Relaxed surfaces of TiRhSn (F-43m)

Miller indices refer to the conventional cell with roughly a = 6.2 Å. A slab's termination, or an adsorbate's site, needn't be the most stable one. Unless it was free, the lattice is the bulk crystal's, which may come from another functional.

A (311) slab (6 Rh, 6 Sn and 6 Ti atoms), relaxed in PBEsol with the first 8 atoms held:
18
Lattice="4.314 0 0 -2.157 7.154 0 0 0 25.2771" pbc="T T F"
Ti 0 3.902 10.569
Rh 0 1.301 11.029
Sn 2.157 5.853 11.489
Ti 2.157 0.65 12.409
Rh 0 5.203 12.868
Sn 0 2.601 13.328
Ti 2.157 4.553 14.248
Rh 2.157 1.951 14.708
Rh 2.157 0.746 7.521
Sn 0 5.393 7.961
Ti 0 0.149 8.788
Rh 2.157 4.638 9.154
Sn 2.157 2.078 9.733
Sn 0 6.518 15.207
Ti 0 1.111 16.031
Ti 0 3.83 15.983
Rh 2.157 5.378 16.414
Sn 2.157 2.713 17.351

A (100) slab (8 Rh, 8 Sn and 8 Ti atoms), relaxed in PBEsol:
24
Lattice="6.1009 0 0 0 6.1009 0 0 0 26.9018" pbc="T T F"
Rh 1.525 4.576 7.622
Sn 3.311 0.261 8.765
Sn 5.84 2.789 8.765
Ti 2.796 3.305 9.103
Ti 0.254 5.847 9.103
Rh 1.525 1.525 10.332
Rh 4.576 4.576 10.332
Ti 0.004 3.054 11.908
Ti 3.047 6.097 11.908
Sn 6.085 0.016 11.968
Sn 3.067 3.034 11.968
Rh 1.525 4.576 13.43
Rh 4.576 1.525 13.472
Sn 0.016 3.067 14.934
Sn 3.034 6.085 14.934
Ti 6.097 0.004 14.994
Ti 3.054 3.047 14.994
Rh 1.525 1.525 16.57
Rh 4.576 4.576 16.57
Ti 3.305 0.254 17.799
Ti 5.847 2.796 17.799
Sn 2.789 3.311 18.137
Sn 0.261 5.84 18.137
Rh 4.576 1.525 19.279

A (331) slab (8 Rh, 8 Sn and 8 Ti atoms), relaxed in PBEsol with the first 10 atoms held:
24
Lattice="4.314 0 0 2.157 9.4021 0 0 0 25.1973" pbc="T T F"
Rh 2.157 8.412 10.499
Ti 4.314 6.928 10.849
Sn 4.314 3.959 11.549
Rh 2.157 2.474 11.899
Ti 4.314 0.99 12.249
Sn 2.157 7.423 12.949
Rh 4.314 5.938 13.298
Ti 2.157 4.454 13.648
Sn 2.157 1.485 14.348
Rh 0 0 14.698
Sn 4.314 2.892 7.418
Rh 2.157 1.47 7.825
Ti 4.314 0.069 8.272
Sn 2.157 6.375 8.795
Rh 4.314 4.908 9.075
Ti 2.157 3.406 9.468
Sn 2.157 0.472 10.25
Ti 4.314 8.096 14.941
Ti 2.157 6.554 15.717
Sn 4.314 4.871 15.878
Rh 2.157 3.483 15.973
Ti 4.314 2.031 16.217
Rh 4.314 7.233 17.092
Sn 2.157 8.883 17.405

A (210) slab (16 Rh, 16 Sn and 16 Ti atoms), relaxed in PBEsol:
48
Lattice="6.1009 0 0 0 13.6421 0 0 0 25.6136" pbc="T T F"
Sn 4.033 4.712 8.003
Rh 4.48 2.172 8.213
Rh 1.35 9.057 8.32
Sn 3.019 0.018 8.44
Sn 5.951 6.851 8.558
Ti 5.981 0.249 8.931
Ti 2.807 7.088 9.059
Ti 1.456 11.557 9.162
Rh 1.678 4.929 9.278
Rh 4.8 11.758 9.359
Ti 3.163 2.663 10.105
Sn 0.164 2.899 10.103
Sn 3.286 9.695 10.061
Ti 0.063 9.42 10.22
Rh 1.561 0.663 10.682
Rh 4.558 7.487 10.797
Ti 0.037 5.529 11.393
Ti 3.191 12.367 11.376
Sn 3.089 5.393 11.497
Sn 0.082 12.279 11.562
Rh 4.637 3.388 12.11
Rh 1.612 10.218 12.06
Ti 0.029 1.383 12.782
Sn 3.077 1.362 12.761
Ti 3.079 8.167 12.831
Sn 0.027 8.187 12.852
Rh 1.587 6.161 13.503
Rh 4.662 12.974 13.553
Sn 0.038 4.157 14.117
Sn 3.132 10.912 14.052
Ti 3.088 4.02 14.221
Ti 0.141 10.824 14.238
Rh 1.508 2.063 14.817
Rh 4.612 8.886 14.932
Ti 3.114 0.13 15.393
Sn 3.214 6.65 15.511
Ti 0.112 6.886 15.508
Sn 0.235 13.496 15.553
Rh 4.729 4.62 16.336
Rh 1.75 11.433 16.255
Ti 4.507 11.634 16.452
Ti 5.858 2.462 16.555
Ti 2.93 9.3 16.682
Sn 2.901 2.698 17.056
Sn 6.069 9.531 17.173
Rh 4.4 0.492 17.294
Rh 1.43 7.378 17.4
Sn 0.982 4.837 17.611

A (211) slab (9 Rh, 9 Sn and 9 Ti atoms), relaxed in PBEsol with the first 12 atoms held:
27
Lattice="4.314 0 0 0 10.5671 0 0 0 25.9081" pbc="T T F"
Rh 0 0.881 11.086
Ti 0 3.522 11.086
Sn 0 8.806 11.086
Ti 2.157 0 12.331
Sn 2.157 5.284 12.331
Rh 2.157 7.925 12.331
Sn 0 1.761 13.577
Rh 0 4.403 13.577
Ti 0 7.045 13.577
Rh 2.157 0.881 14.822
Ti 2.157 3.522 14.822
Sn 2.157 8.806 14.822
Rh 2.157 0.928 7.522
Sn 2.157 8.945 7.493
Rh 0 8.023 8.586
Ti 0 0.105 8.658
Sn 0 5.413 8.757
Rh 2.157 4.441 9.83
Sn 2.157 1.833 9.934
Ti 2.157 7.087 9.868
Ti 0 10.399 15.975
Rh 0 7.852 16.078
Sn 0 5.24 16.155
Ti 0 2.486 16.417
Ti 2.157 6.907 16.987
Rh 2.157 3.94 17.102
Sn 2.157 1.157 17.558
